Relaxed structures from a DFT study of gaseous CuCl(NH3); name: amminechlorocopper

They can include metastable forms and fragments. An ion may have rearranged or come apart. Learned potentials proposed many of the starting structures.

The cation of CuCl(NH3) (1 Cl, 1 Cu, 3 H and 1 N atoms, charge +1, doublet), relaxed in ωB97X-D3(BJ):
6
pbc="F F F"
Cu -0.213 -0.658 0.96
Cl -1.295 -1.276 2.583
N 0.303 0.335 -0.648
H -0.374 0.219 -1.402
H 1.206 0.043 -1.023
H 0.373 1.336 -0.47

The anion of CuCl(NH3) (1 Cl, 1 Cu, 3 H and 1 N atoms, charge -1, doublet), relaxed in ωB97X-D3(BJ):
6
pbc="F F F"
Cu -0.432 -0.506 0.938
Cl -1.232 -1.439 2.671
N 0.302 0.352 -0.654
H -0.299 0.26 -1.479
H 1.211 -0.026 -0.938
H 0.452 1.359 -0.539
